Relaxed crystal structures

Li2HfN2 (P-3m1), relaxed in r2SCANh:
{"group": "P-3m1", "cell": {"a": 3.242, "c": 5.409}, "sites": [["Li", "2d", "1/3", "2/3", 0.3839], ["Hf", "1a", 0, 0, 0], ["N", "2d", "1/3", "2/3", 0.7786]]}

RbHfTiN3 (Cmcm), relaxed in r2SCAN:
{"group": "Cmcm", "cell": {"a": 5.722, "b": 10.497, "c": 5.729}, "sites": [["Rb", "4c", 0, 0.2478, 0.25], ["Hf", "4c", 0, 0.5693, 0.25], ["Ti", "4c", 0, 0.937, 0.25], ["N", "4c", 0, 0.7629, 0.25], ["N", "8e", 0.2448, 0, 0]]}
